Relaxed crystal structures

Y3O4 (P-3m1), relaxed in r2SCAN+rVV10:
{"group": "P-3m1", "cell": {"a": 3.75, "c": 9.898}, "sites": [["Y", "1a", 0, 0, 0], ["Y", "2d", "1/3", "2/3", 0.3048], ["O", "2d", "1/3", "2/3", 0.0904], ["O", "2c", 0, 0, 0.2855]]}

Al3O4 (P21/m), relaxed in r2SCAN+rVV10:
{"group": "P2_1/m", "cell": {"a": 26.095, "b": 2.9, "c": 5.579, "beta": 92.06}, "sites": [["Al", "2e", 0.1495, 0.25, 0.648], ["Al", "2e", 0.0706, 0.25, 0.1357], ["Al", "2e", 0.1798, 0.75, 0.1399], ["Al", "2e", 0.0403, 0.75, 0.6435], ["Al", "2e", 0.3693, 0.75, 0.4301], ["Al", "2e", 0.291, 0.75, 0.9197], ["Al", "2e", 0.4004, 0.25, 0.9223], ["Al", "2e", 0.2603, 0.25, 0.4269], ["Al", "2e", 0.485, 0.75, 0.1875], ["O", "2e", 0.1809, 0.25, 0.9299], ["O", "2e", 0.0391, 0.25, 0.8536], ["O", "2e", 0.1118, 0.75, 0.6325], ["O", "2e", 0.1083, 0.75, 0.1511], ["O", "2e", 0.1864, 0.25, 0.3839], ["O", "2e", 0.0337, 0.25, 0.4], ["O", "2e", 0.3995, 0.75, 0.7141], ["O", "2e", 0.2595, 0.75, 0.6374], ["O", "2e", 0.3318, 0.25, 0.4138], ["O", "2e", 0.3287, 0.25, 0.9375], ["O", "2e", 0.4083, 0.75, 0.1701], ["O", "2e", 0.2537, 0.75, 0.1833]]}

Al19O24 (R-3), relaxed in r2SCAN+rVV10:
{"group": "R-3", "cell": {"a": 4.758, "c": 60.122}, "sites": [["Al", "6c", 0, 0, 0.0319], ["Al", "6c", 0, 0, 0.0759], ["Al", "6c", 0, 0, 0.1389], ["Al", "6c", 0, 0, 0.1818], ["Al", "6c", 0, 0, 0.2289], ["Al", "6c", 0, 0, 0.2933], ["Al", "6c", 0, 0, 0.3374], ["Al", "6c", 0, 0, 0.4011], ["Al", "6c", 0, 0, 0.4448], ["Al", "3b", 0, 0, 0.5], ["O", "18f", 0.3603, 0.3334, 0.018], ["O", "18f", 0.3062, -0.0001, 0.0539], ["O", "18f", 0.0264, 0.6662, 0.0899], ["O", "18f", 0.9739, 0.3346, 0.1258]]}

Al16O3 (P3m1), relaxed in r2SCAN+rVV10:
{"group": "P3m1", "cell": {"a": 2.854, "c": 40.173}, "sites": [["O", "1a", 0, 0, 0], ["Al", "1b", "1/3", "2/3", 0.0189], ["O", "1c", "2/3", "1/3", 0.0488], ["Al", "1c", "2/3", "1/3", 0.0919], ["O", "1b", "1/3", "2/3", 0.1055], ["Al", "1b", "1/3", "2/3", 0.1912], ["Al", "1a", 0, 0, 0.2486], ["Al", "1c", "2/3", "1/3", 0.3055], ["Al", "1b", "1/3", "2/3", 0.3627], ["Al", "1a", 0, 0, 0.4197], ["Al", "1c", "2/3", "1/3", 0.4766], ["Al", "1b", "1/3", "2/3", 0.5335], ["Al", "1a", 0, 0, 0.5905], ["Al", "1c", "2/3", "1/3", 0.6475], ["Al", "1b", "1/3", "2/3", 0.7044], ["Al", "1a", 0, 0, 0.7615], ["Al", "1c", "2/3", "1/3", 0.8187], ["Al", "1b", "1/3", "2/3", 0.8754], ["Al", "1a", 0, 0, 0.9336]]}

Al7O2 (P-3m1), relaxed in r2SCAN+rVV10:
{"group": "P-3m1", "cell": {"a": 2.837, "c": 17.303}, "sites": [["Al", "1a", 0, 0, 0], ["O", "2d", "1/3", "2/3", 0.0563], ["Al", "2d", "1/3", "2/3", 0.1687], ["Al", "2c", 0, 0, 0.303], ["Al", "2d", "2/3", "1/3", 0.4343]]}

Al13O9 (Pmc21), relaxed in r2SCAN+rVV10:
{"group": "Pmc2_1", "cell": {"a": 2.857, "b": 33.818, "c": 5.576}, "sites": [["Al", "2a", 0, 0.0311, 0.6229], ["Al", "2b", 0.5, 0.0539, 0.1098], ["Al", "2a", 0, 0.1171, 0.3806], ["Al", "2b", 0.5, 0.1383, 0.8679], ["Al", "2b", 0.5, 0.2032, 0.3679], ["Al", "2a", 0, 0.2217, 0.8695], ["Al", "2b", 0.5, 0.3226, 0.1183], ["Al", "2b", 0.5, 0.3227, 0.6184], ["Al", "2a", 0, 0.3822, 0.3683], ["Al", "2a", 0, 0.3823, 0.8684], ["Al", "2b", 0.5, 0.4414, 0.1184], ["Al", "2b", 0.5, 0.4414, 0.6184], ["Al", "2a", 0, 0.5, 0.3684], ["O", "2b", 0.5, 0.0013, 0.6216], ["O", "2a", 0, 0.0562, 0.897], ["O", "2a", 0, 0.0587, 0.3498], ["O", "2b", 0.5, 0.1114, 0.1422], ["O", "2b", 0.5, 0.1146, 0.591], ["O", "2a", 0, 0.1676, 0.8741], ["O", "2a", 0, 0.1728, 0.3647], ["O", "2b", 0.5, 0.2278, 0.6493], ["O", "2b", 0.5, 0.2286, 0.0887]]}

Al4O3 (Pmc21), relaxed in r2SCAN+rVV10:
{"group": "Pmc2_1", "cell": {"a": 2.894, "b": 30.363, "c": 5.641}, "sites": [["Al", "2a", 0, 0.0345, 0.6364], ["Al", "2b", 0.5, 0.0594, 0.1206], ["Al", "2a", 0, 0.1284, 0.3935], ["Al", "2b", 0.5, 0.1533, 0.8804], ["Al", "2b", 0.5, 0.2222, 0.3808], ["Al", "2a", 0, 0.2471, 0.8627], ["Al", "2b", 0.5, 0.3167, 0.1229], ["Al", "2a", 0, 0.3709, 0.3819], ["Al", "2a", 0, 0.3682, 0.8466], ["Al", "2b", 0.5, 0.4326, 0.1123], ["Al", "2b", 0.5, 0.4359, 0.6158], ["Al", "2a", 0, 0.4998, 0.3649], ["O", "2b", 0.5, 0.0019, 0.6348], ["O", "2a", 0, 0.0616, 0.9113], ["O", "2a", 0, 0.0646, 0.3624], ["O", "2b", 0.5, 0.1228, 0.1536], ["O", "2b", 0.5, 0.1269, 0.6033], ["O", "2a", 0, 0.1858, 0.8888], ["O", "2a", 0, 0.1897, 0.3718], ["O", "2b", 0.5, 0.2487, 0.6575], ["O", "2b", 0.5, 0.2528, 0.1063]]}

Al9O (P3m1), relaxed in r2SCAN+rVV10:
{"group": "P3m1", "cell": {"a": 2.832, "c": 21.333}, "sites": [["Al", "1a", 0, 0, 0], ["O", "1b", "1/3", "2/3", 0.0446], ["Al", "1b", "1/3", "2/3", 0.1393], ["Al", "1c", "2/3", "1/3", 0.2498], ["Al", "1a", 0, 0, 0.3571], ["Al", "1b", "1/3", "2/3", 0.4648], ["Al", "1c", "2/3", "1/3", 0.5723], ["Al", "1a", 0, 0, 0.6801], ["Al", "1b", "1/3", "2/3", 0.7883], ["Al", "1c", "2/3", "1/3", 0.8955]]}

Al6O (P3m1), relaxed in r2SCAN+rVV10:
{"group": "P3m1", "cell": {"a": 2.829, "c": 43.386}, "sites": [["Al", "1a", 0, 0, 0], ["O", "1b", "1/3", "2/3", 0.0219], ["Al", "1b", "1/3", "2/3", 0.0687], ["Al", "1a", 0, 0, 0.1229], ["Al", "1c", "2/3", "1/3", 0.1757], ["Al", "1b", "1/3", "2/3", 0.2288], ["Al", "1a", 0, 0, 0.282], ["Al", "1c", "2/3", "1/3", 0.3351], ["Al", "1b", "1/3", "2/3", 0.3879], ["Al", "1a", 0, 0, 0.4419], ["O", "1a", 0, 0, 0.4868], ["Al", "1c", "2/3", "1/3", 0.5093], ["O", "1b", "1/3", "2/3", 0.5319], ["Al", "1b", "1/3", "2/3", 0.5766], ["Al", "1c", "2/3", "1/3", 0.6308], ["Al", "1a", 0, 0, 0.6836], ["Al", "1b", "1/3", "2/3", 0.7366], ["Al", "1c", "2/3", "1/3", 0.7895], ["Al", "1a", 0, 0, 0.8426], ["Al", "1b", "1/3", "2/3", 0.8958], ["Al", "1c", "2/3", "1/3", 0.9486]]}

Al4O (P3m1), relaxed in r2SCAN+rVV10:
{"group": "P3m1", "cell": {"a": 2.835, "c": 29.427}, "sites": [["Al", "1a", 0, 0, 0], ["O", "1b", "1/3", "2/3", 0.0336], ["Al", "1b", "1/3", "2/3", 0.1002], ["Al", "1a", 0, 0, 0.1784], ["O", "1a", 0, 0, 0.2437], ["Al", "1c", "2/3", "1/3", 0.2773], ["O", "1b", "1/3", "2/3", 0.3099], ["Al", "1b", "1/3", "2/3", 0.3768], ["Al", "1c", "2/3", "1/3", 0.4566], ["Al", "1a", 0, 0, 0.5342], ["Al", "1b", "1/3", "2/3", 0.6122], ["Al", "1c", "2/3", "1/3", 0.6904], ["Al", "1a", 0, 0, 0.7685], ["Al", "1b", "1/3", "2/3", 0.8466], ["Al", "1c", "2/3", "1/3", 0.9246]]}

Al23O7 (P3m1), relaxed in r2SCAN+rVV10:
{"group": "P3m1", "cell": {"a": 2.829, "c": 57.195}, "sites": [["Al", "1a", 0, 0, 0], ["O", "1b", "1/3", "2/3", 0.0167], ["Al", "1b", "1/3", "2/3", 0.052], ["Al", "1a", 0, 0, 0.093], ["Al", "1c", "2/3", "1/3", 0.1327], ["Al", "1b", "1/3", "2/3", 0.1725], ["Al", "1a", 0, 0, 0.2125], ["Al", "1c", "2/3", "1/3", 0.2526], ["Al", "1b", "1/3", "2/3", 0.2924], ["Al", "1a", 0, 0, 0.3321], ["Al", "1c", "2/3", "1/3", 0.3728], ["O", "1c", "2/3", "1/3", 0.4065], ["Al", "1a", 0, 0, 0.4238], ["O", "1b", "1/3", "2/3", 0.4406], ["Al", "1b", "1/3", "2/3", 0.4749], ["O", "1b", "1/3", "2/3", 0.5088], ["Al", "1a", 0, 0, 0.5259], ["O", "1c", "2/3", "1/3", 0.543], ["Al", "1c", "2/3", "1/3", 0.5769], ["O", "1c", "2/3", "1/3", 0.6112], ["Al", "1a", 0, 0, 0.628], ["O", "1b", "1/3", "2/3", 0.6453], ["Al", "1b", "1/3", "2/3", 0.679], ["Al", "1c", "2/3", "1/3", 0.72], ["Al", "1a", 0, 0, 0.7601], ["Al", "1b", "1/3", "2/3", 0.8002], ["Al", "1c", "2/3", "1/3", 0.8404], ["Al", "1a", 0, 0, 0.8806], ["Al", "1b", "1/3", "2/3", 0.921], ["Al", "1c", "2/3", "1/3", 0.9611]]}

Al23O7 (P3m1), relaxed in PBEsol:
{"group": "P3m1", "cell": {"a": 2.843, "c": 57.494}, "sites": [["Al", "1a", 0, 0, 0], ["O", "1b", "1/3", "2/3", 0.0167], ["Al", "1b", "1/3", "2/3", 0.0519], ["Al", "1a", 0, 0, 0.093], ["Al", "1c", "2/3", "1/3", 0.1327], ["Al", "1b", "1/3", "2/3", 0.1727], ["Al", "1a", 0, 0, 0.2127], ["Al", "1c", "2/3", "1/3", 0.2528], ["Al", "1b", "1/3", "2/3", 0.2927], ["Al", "1a", 0, 0, 0.3325], ["Al", "1c", "2/3", "1/3", 0.3734], ["O", "1c", "2/3", "1/3", 0.4071], ["Al", "1a", 0, 0, 0.4243], ["O", "1b", "1/3", "2/3", 0.4412], ["Al", "1b", "1/3", "2/3", 0.4753], ["O", "1b", "1/3", "2/3", 0.5091], ["Al", "1a", 0, 0, 0.5261], ["O", "1c", "2/3", "1/3", 0.5432], ["Al", "1c", "2/3", "1/3", 0.577], ["O", "1c", "2/3", "1/3", 0.6111], ["Al", "1a", 0, 0, 0.628], ["O", "1b", "1/3", "2/3", 0.6452], ["Al", "1b", "1/3", "2/3", 0.6788], ["Al", "1c", "2/3", "1/3", 0.72], ["Al", "1a", 0, 0, 0.7601], ["Al", "1b", "1/3", "2/3", 0.8003], ["Al", "1c", "2/3", "1/3", 0.8405], ["Al", "1a", 0, 0, 0.8808], ["Al", "1b", "1/3", "2/3", 0.9212], ["Al", "1c", "2/3", "1/3", 0.9612]]}

Al23O7 (C2/m), relaxed in r2SCAN+rVV10:
{"group": "C2/m", "cell": {"a": 104.044, "b": 2.89, "c": 5.61, "beta": 88.77}, "sites": [["Al", "2a", 0, 0, 0], ["Al", "2c", 0, 0, 0.5], ["Al", "4i", 0.519, 0, 0.2446], ["Al", "4i", 0.519, 0, 0.7443], ["Al", "4i", 0.038, 0, -0.0121], ["Al", "4i", 0.038, 0, 0.4885], ["Al", "4i", 0.5569, 0, 0.2325], ["Al", "4i", 0.557, 0, 0.7324], ["Al", "4i", 0.0759, 0, -0.023], ["Al", "4i", 0.0759, 0, 0.4758], ["Al", "4i", 0.5949, 0, 0.22], ["Al", "4i", 0.5947, 0, 0.719], ["Al", "4i", 0.1137, 0, -0.0385], ["Al", "4i", 0.1137, 0, 0.4666], ["Al", "4i", 0.6324, 0, 0.2082], ["Al", "4i", 0.6331, 0, 0.7085], ["Al", "4i", 0.152, 0, -0.0431], ["Al", "4i", 0.1515, 0, 0.4396], ["Al", "4i", 0.6849, 0, 0.3523], ["Al", "4i", 0.669, 0, 0.7024], ["Al", "4i", 0.7127, 0, 0.6369], ["Al", "4i", 0.7322, 0, 0.1311], ["Al", "4i", 0.2047, 0, 0.1198], ["Al", "4i", 0.24, 0, 0.6417], ["O", "4i", 0.7047, 0, 0.9142], ["O", "4i", 0.7402, 0, 0.852], ["O", "4i", 0.2221, 0, 0.6241], ["O", "4i", 0.2227, 0, 0.1439], ["O", "4i", 0.7032, 0, 0.3771], ["O", "4i", 0.7416, 0, 0.3974], ["O", "4i", 0.1866, 0, 0.1744]]}
